Relaxed point defects in MgMoO4 (Cmcm)

Each is one defect in a periodic cell, named by the atoms that it adds and removes. Nearby atoms may have rearranged, and its site needn't be the most stable one. Unless it was free, the lattice is the bulk crystal's, which may come from another functional.

One interstitial He atom (HeMg8Mo8O32), relaxed in r2SCAN with the lattice free:
49
Lattice="5.7215 0 6.4207 -5.7215 8.6792 0 -11.4429 17.3584 12.8415" pbc="T T T"
O -1.46 4.143 1.605
O -4.338 8.434 1.605
O 0.031 2.071 3.001
O -2.861 6.379 3.009
Mg -5.705 8.701 3.213
O -1.475 4.596 4.797
Mo 0 5.634 4.816
O -4.339 8.933 4.843
Mo 2.861 1.29 4.927
O -0.011 6.658 6.216
O 2.861 2.258 6.368
Mg 2.861 4.334 6.432
Mg -8.582 13.084 6.401
O -5.753 10.75 6.63
O -8.582 15.113 6.624
O -1.381 8.489 8.026
Mo -5.736 11.78 8.026
O -7.217 12.813 8.026
O -4.261 12.822 8.026
Mo -8.582 16.137 8.026
O -10.062 17.169 8.026
O -5.753 10.75 9.422
O -8.582 15.113 9.428
Mg 2.861 4.334 9.62
O -2.861 10.937 9.684
Mg -8.582 13.084 9.651
O -0.011 6.658 9.836
Mo -2.861 9.969 11.125
O -1.382 8.933 11.208
O -4.246 13.275 11.218
Mo -5.721 14.314 11.236
O -10.061 17.612 11.208
O -7.197 13.275 11.255
O -2.861 11.098 12.427
O -5.71 15.337 12.636
Mg -0.017 8.701 12.839
Mg -11.426 17.38 12.839
O -14.304 23.738 13.043
O -11.412 19.43 13.051
O -7.105 17.113 14.447
He -8.582 19.005 14.447
Mo -11.428 20.46 14.447
O -9.947 21.492 14.447
Mo -14.304 24.753 14.447
Mg -5.738 17.38 16.054
O -5.71 15.337 16.257
O -8.582 19.778 16.466
O -7.104 17.612 17.685
O -9.968 21.954 17.675
